Relaxed structures: P4/mmm FePt(001) on Fm-3m PbSe(100)

5 cells of FePt(001) on 2 of PbSe(100), with [2-10] along [001]; the film is strained by +0.8% and +0.8% in the plane and −0.8% along its normal. The learned potential PET-MAD placed the film on the substrate, for up to three pairs of terminations. DFT then relaxed up to 6 Å on each side of the interface, with the rest of the substrate held and the rest of the film rigid, and the same atoms of each slab alone.

The strained slab of P4/mmm FePt(001) alone (20 Fe and 20 Pt atoms), relaxed in r2SCAN+rVV10:
40
Lattice="4.3452 4.3452 0 -4.3452 4.3452 0 0 0 25.92" pbc="T T F"
Fe 1.256 2.856 6.56
Fe -1.351 3.725 6.56
Fe -3.959 4.594 6.56
Fe 2.125 5.463 6.56
Fe -0.482 6.332 6.56
Pt -0.483 1.987 8.356
Pt 2.994 3.725 8.356
Pt 0.386 4.594 8.356
Pt -2.221 5.463 8.356
Pt 1.256 7.201 8.356
Fe 1.256 2.856 10.208
Fe -1.352 3.725 10.208
Fe -3.959 4.595 10.208
Fe 2.124 5.463 10.208
Fe -0.483 6.333 10.208
Pt -0.483 1.988 12.04
Pt 2.993 3.726 12.04
Pt 0.386 4.595 12.04
Pt -2.221 5.464 12.04
Pt 1.255 7.202 12.04
Fe 1.255 2.857 13.88
Fe -1.352 3.726 13.88
Fe -3.959 4.595 13.88
Fe 2.124 5.464 13.88
Fe -0.483 6.333 13.88
Pt -0.483 1.988 15.718
Pt 2.993 3.726 15.718
Pt 0.386 4.595 15.718
Pt -2.221 5.464 15.718
Pt 1.255 7.202 15.718
Fe 1.255 2.857 17.557
Fe -1.352 3.726 17.557
Fe -3.959 4.595 17.557
Fe 2.124 5.464 17.557
Fe -0.483 6.333 17.557
Pt -0.483 1.988 19.396
Pt 2.993 3.726 19.396
Pt 0.386 4.595 19.396
Pt -2.221 5.464 19.396
Pt 1.255 7.202 19.396
